Relaxed structures: Fm-3m AgCl(110) on I-42d CuGaS2(101)

3 cells of AgCl(110) on 2 of CuGaS2(101), with [001] along [010]; the film is strained by +0.5% and −3.6% in the plane and +2.3% along its normal. The learned potential PET-MAD placed the film on the substrate, for up to three pairs of terminations. DFT then relaxed up to 6 Å on each side of the interface, with the rest of the substrate held and the rest of the film rigid, and the same atoms of each slab alone.

The interface (36 Ag, 36 Cl, 20 Cu, 20 Ga and 40 S atoms), relaxed in r2SCAN+rVV10:
152
Lattice="5.3055 0 0 0 11.7306 0 0 0 60.48" pbc="T T F"
S 3.659 1.563 6.914
S 1.006 7.428 6.914
Cu 5.232 0.267 7.468
Cu 2.58 6.132 7.468
Cu 5.001 2.854 8.12
Cu 2.348 8.719 8.12
S 4.074 4.95 8.42
S 1.421 10.816 8.42
Ga 2.738 0.956 8.871
Ga 0.085 6.821 8.871
S 1.361 2.685 9.577
S 4.013 8.55 9.577
Ga 2.645 4.486 10.166
Ga 5.298 10.351 10.166
S 3.971 0.38 10.751
S 1.318 6.245 10.751
Cu 0.001 2.138 11.328
Cu 2.654 8.004 11.328
S 3.982 3.899 11.927
S 1.329 9.764 11.927
Cu 0 5.665 12.519
Cu 2.653 11.53 12.519
S 1.326 1.565 13.108
S 3.979 7.43 13.108
Ga 2.653 3.332 13.702
Ga 0 9.197 13.702
S 1.324 5.098 14.293
S 3.977 10.964 14.293
Ga 0 0.999 14.885
Ga 2.653 6.865 14.885
S 3.979 2.767 15.478
S 1.326 8.632 15.478
Cu 0 4.532 16.067
Cu 2.653 10.397 16.067
S 1.329 0.433 16.659
S 3.982 6.298 16.659
Cu 2.653 2.199 17.251
Cu 0 8.065 17.251
S 1.326 3.964 17.84
S 3.979 9.83 17.84
Ga 2.653 5.732 18.433
Ga 0 11.597 18.433
S 3.977 1.633 19.025
S 1.324 7.498 19.025
Ga 0 3.399 19.616
Ga 2.653 9.264 19.616
S 3.979 5.166 20.21
S 1.326 11.032 20.21
Cu 2.653 1.066 20.799
Cu 0 6.931 20.799
S 1.329 2.832 21.391
S 3.982 8.698 21.391
Cu 2.653 4.599 21.982
Cu 0 10.464 21.982
S 3.979 0.499 22.572
S 1.326 6.364 22.572
Ga 0 2.266 23.165
Ga 2.653 8.131 23.165
S 3.977 4.032 23.757
S 1.324 9.898 23.757
Ga 0.003 5.795 24.355
Ga 2.659 11.658 24.353
S 1.322 1.691 24.936
S 3.974 7.552 24.953
Cu 2.631 3.466 25.497
Cu 0.006 9.316 25.538
S 1.331 5.222 26.143
S 3.976 11.077 26.117
Cu 0.012 1.095 26.714
Cu 2.678 6.969 26.754
S 3.993 2.899 27.233
S 1.352 8.745 27.291
Ga 5.292 4.661 27.91
Ga 2.652 10.552 27.92
S 1.252 0.5 28.515
S 4.032 6.437 28.529
Ga 2.557 2.267 28.874
Ga 5.287 8.287 29.033
S 1.349 4.047 29.669
S 3.862 9.85 29.681
Cl 3.842 1.839 30.641
Ag 2.899 5.808 30.7
Cl 1.043 7.744 31.022
Ag 0.156 3.55 31.801
Ag 4.236 11.125 31.824
Cl 1.494 11.562 32.01
Cl 4.045 5.438 33.022
Ag 1.399 5.734 33.257
Ag 1.023 9.443 33.427
Ag 1.751 1.795 33.6
Cl 3.706 9.067 33.556
Cl 4.377 1.809 33.816
Ag 4.229 11.182 35.145
Cl 1.593 3.841 35.293
Cl 1.149 7.42 35.346
Ag 4.251 3.702 35.608
Ag 3.782 7.409 35.577
Cl 1.55 11.43 35.618
Ag 1.47 1.66 37.465
Cl 4.122 1.66 37.465
Ag 1.47 5.571 37.465
Cl 4.122 5.571 37.465
Ag 1.47 9.481 37.465
Cl 4.122 9.481 37.465
Cl 1.47 3.615 39.455
Ag 4.122 3.615 39.455
Cl 1.47 7.526 39.455
Ag 4.122 7.526 39.455
Cl 1.47 11.436 39.455
Ag 4.122 11.436 39.455
Ag 1.47 1.66 41.446
Cl 4.122 1.66 41.446
Ag 1.47 5.571 41.446
Cl 4.122 5.571 41.446
Ag 1.47 9.481 41.446
Cl 4.122 9.481 41.446
Cl 1.47 3.615 43.437
Ag 4.122 3.615 43.437
Cl 1.47 7.526 43.437
Ag 4.122 7.526 43.437
Cl 1.47 11.436 43.437
Ag 4.122 11.436 43.437
Ag 1.47 1.66 45.427
Cl 4.122 1.66 45.427
Ag 1.47 5.571 45.427
Cl 4.122 5.571 45.427
Ag 1.47 9.481 45.427
Cl 4.122 9.481 45.427
Cl 1.47 3.615 47.418
Ag 4.122 3.615 47.418
Cl 1.47 7.526 47.418
Ag 4.122 7.526 47.418
Cl 1.47 11.436 47.418
Ag 4.122 11.436 47.418
Ag 1.46 1.647 49.356
Ag 1.46 5.558 49.356
Ag 1.46 9.468 49.356
Cl 4.119 1.666 49.458
Cl 4.119 5.577 49.458
Cl 4.119 9.487 49.458
Cl 1.474 3.605 51.33
Cl 1.474 7.515 51.33
Cl 1.474 11.425 51.33
Ag 4.129 3.612 51.599
Ag 4.129 7.522 51.599
Ag 4.129 11.433 51.599
Ag 1.468 1.643 53.188
Ag 1.468 5.553 53.188
Ag 1.468 9.463 53.188
Cl 4.122 1.661 53.534
Cl 4.122 5.571 53.534
Cl 4.122 9.481 53.534

The strained slab of Fm-3m AgCl(110) alone (36 Ag and 36 Cl atoms), relaxed in r2SCAN+rVV10:
72
Lattice="5.3055 0 0 0 11.7306 0 0 0 38.4" pbc="T T F"
Cl 4.158 1.787 7.446
Ag 2.428 3.262 8.094
Cl 1.139 5.242 8.266
Cl 1.425 11.415 9.106
Ag 4.07 11.411 9.059
Ag 5.045 3.447 9.374
Ag 1.617 1.689 10.787
Cl 4.062 9.364 10.821
Ag 1.394 5.481 10.91
Cl 4.012 5.493 10.966
Ag 1.403 9.512 10.989
Cl 4.228 1.688 11.101
Cl 1.487 3.551 12.846
Ag 4.203 11.259 12.849
Cl 1.419 7.49 12.856
Ag 4.069 7.497 12.861
Ag 4.14 3.649 13.024
Cl 1.547 11.463 12.959
Ag 1.493 1.64 14.917
Cl 4.146 1.64 14.917
Ag 1.493 5.55 14.917
Cl 4.146 5.55 14.917
Ag 1.493 9.46 14.917
Cl 4.146 9.46 14.917
Cl 1.493 3.595 16.908
Ag 4.146 3.595 16.908
Cl 1.493 7.505 16.908
Ag 4.146 7.505 16.908
Cl 1.493 11.415 16.908
Ag 4.146 11.415 16.908
Ag 1.493 1.64 18.899
Cl 4.146 1.64 18.899
Ag 1.493 5.55 18.899
Cl 4.146 5.55 18.899
Ag 1.493 9.46 18.899
Cl 4.146 9.46 18.899
Cl 1.493 3.595 20.889
Ag 4.146 3.595 20.889
Cl 1.493 7.505 20.889
Ag 4.146 7.505 20.889
Cl 1.493 11.415 20.889
Ag 4.146 11.415 20.889
Ag 1.493 1.64 22.88
Cl 4.146 1.64 22.88
Ag 1.493 5.55 22.88
Cl 4.146 5.55 22.88
Ag 1.493 9.46 22.88
Cl 4.146 9.46 22.88
Cl 1.493 3.595 24.871
Ag 4.146 3.595 24.871
Cl 1.493 7.505 24.871
Ag 4.146 7.505 24.871
Cl 1.493 11.415 24.871
Ag 4.146 11.415 24.871
Ag 1.483 1.627 26.809
Ag 1.483 5.537 26.809
Ag 1.483 9.447 26.809
Cl 4.142 1.646 26.911
Cl 4.142 5.556 26.911
Cl 4.142 9.466 26.911
Cl 1.498 3.584 28.783
Cl 1.498 7.494 28.783
Cl 1.498 11.405 28.783
Ag 4.152 3.592 29.052
Ag 4.152 7.502 29.052
Ag 4.152 11.412 29.052
Ag 1.492 1.622 30.641
Ag 1.492 5.532 30.641
Ag 1.492 9.443 30.641
Cl 4.146 1.64 30.987
Cl 4.146 5.55 30.987
Cl 4.146 9.46 30.987

The interface (36 Ag, 36 Cl, 20 Cu, 20 Ga and 40 S atoms), relaxed in r2SCAN+rVV10:
152
Lattice="5.3055 0 0 0 11.7306 0 0 0 60.48" pbc="T T F"
S 3.98 5.031 7.012
S 1.327 10.896 7.012
S 1.266 2.735 7.999
S 3.919 8.601 7.999
Ga 2.272 0.771 8.137
Ga 4.925 6.636 8.137
Ga 2.645 4.394 8.691
Ga 5.298 10.259 8.691
S 4.054 0.371 9.42
S 1.401 6.236 9.42
Cu 0.099 2.175 9.88
Cu 2.752 8.04 9.88
S 3.967 3.873 10.521
S 1.314 9.738 10.521
Cu 5.272 5.646 11.102
Cu 2.62 11.511 11.102
S 1.327 1.569 11.714
S 3.98 7.435 11.714
Ga 2.653 3.332 12.303
Ga 0 9.197 12.303
S 1.324 5.098 12.895
S 3.977 10.964 12.895
Ga 0 0.999 13.486
Ga 2.653 6.865 13.486
S 3.979 2.767 14.08
S 1.326 8.632 14.08
Cu 0 4.532 14.669
Cu 2.653 10.397 14.669
S 1.329 0.433 15.261
S 3.982 6.298 15.261
Cu 2.653 2.199 15.852
Cu 0 8.065 15.852
S 1.326 3.964 16.442
S 3.979 9.83 16.442
Ga 2.653 5.732 17.035
Ga 0 11.597 17.035
S 3.977 1.633 17.627
S 1.324 7.498 17.627
Ga 0 3.399 18.218
Ga 2.653 9.264 18.218
S 3.979 5.166 18.812
S 1.326 11.032 18.812
Cu 2.653 1.066 19.401
Cu 0 6.931 19.401
S 1.329 2.832 19.993
S 3.982 8.698 19.993
Cu 2.653 4.599 20.584
Cu 0 10.464 20.584
S 3.979 0.499 21.174
S 1.326 6.364 21.174
Ga 0 2.266 21.767
Ga 2.653 8.131 21.767
S 3.977 4.032 22.359
S 1.324 9.898 22.359
Ga 0 5.798 22.95
Ga 2.653 11.664 22.95
S 1.326 1.701 23.544
S 3.979 7.566 23.544
Cu 2.653 3.466 24.133
Cu 0 9.331 24.133
S 1.336 5.24 24.72
S 3.988 11.098 24.721
Cu 0.002 1.137 25.317
Cu 2.653 7.012 25.315
S 3.991 2.907 25.894
S 1.305 8.759 25.916
Ga 0.004 4.669 26.49
Ga 2.636 10.516 26.468
S 1.382 0.598 27.054
S 3.985 6.444 27.089
Ga 2.734 2.347 27.723
Ga 0.022 8.176 27.743
S 1.357 4.123 28.252
S 4.009 10.018 28.256
Cu 5.104 0.272 28.534
Cu 2.498 6.032 28.699
S 1.27 7.725 29.535
S 3.746 1.656 29.624
Cu 0.198 2.924 29.667
Cu 2.442 9.603 29.734
Cl 3.423 5.587 30.818
Ag 4.257 11.161 31.104
Cl 1.537 10.875 31.405
Ag 0.097 7.05 31.572
Cl 1.263 2.991 31.767
Ag 3.898 3.228 31.92
Ag 2.101 5.507 33.059
Cl 4.293 8.992 33.087
Ag 1.663 8.84 33.225
Cl 4.133 0.965 33.42
Ag 1.455 1.215 33.697
Cl 4.875 5.301 33.74
Ag 4.767 3.071 35.281
Cl 2.051 7.165 35.323
Ag 4.386 10.829 35.333
Cl 2.108 3.251 35.432
Cl 1.735 10.873 35.361
Ag 4.696 7.253 35.465
Ag 1.977 1.234 37.378
Cl 4.63 1.234 37.378
Ag 1.977 5.145 37.378
Cl 4.63 5.145 37.378
Ag 1.977 9.055 37.378
Cl 4.63 9.055 37.378
Cl 1.977 3.189 39.368
Ag 4.63 3.189 39.368
Cl 1.977 7.1 39.368
Ag 4.63 7.1 39.368
Cl 1.977 11.01 39.368
Ag 4.63 11.01 39.368
Ag 1.977 1.234 41.359
Cl 4.63 1.234 41.359
Ag 1.977 5.145 41.359
Cl 4.63 5.145 41.359
Ag 1.977 9.055 41.359
Cl 4.63 9.055 41.359
Cl 1.977 3.189 43.35
Ag 4.63 3.189 43.35
Cl 1.977 7.1 43.35
Ag 4.63 7.1 43.35
Cl 1.977 11.01 43.35
Ag 4.63 11.01 43.35
Ag 1.977 1.234 45.34
Cl 4.63 1.234 45.34
Ag 1.977 5.145 45.34
Cl 4.63 5.145 45.34
Ag 1.977 9.055 45.34
Cl 4.63 9.055 45.34
Cl 1.977 3.189 47.331
Ag 4.63 3.189 47.331
Cl 1.977 7.1 47.331
Ag 4.63 7.1 47.331
Cl 1.977 11.01 47.331
Ag 4.63 11.01 47.331
Ag 1.967 1.221 49.27
Ag 1.967 5.131 49.27
Ag 1.967 9.042 49.27
Cl 4.627 1.24 49.371
Cl 4.627 5.151 49.371
Cl 4.627 9.061 49.371
Cl 1.982 3.179 51.243
Cl 1.982 7.089 51.243
Cl 1.982 10.999 51.243
Ag 4.637 3.186 51.512
Ag 4.637 7.097 51.512
Ag 4.637 11.007 51.512
Ag 1.976 1.217 53.101
Ag 1.976 5.127 53.101
Ag 1.976 9.037 53.101
Cl 4.63 1.235 53.447
Cl 4.63 5.145 53.447
Cl 4.63 9.055 53.447
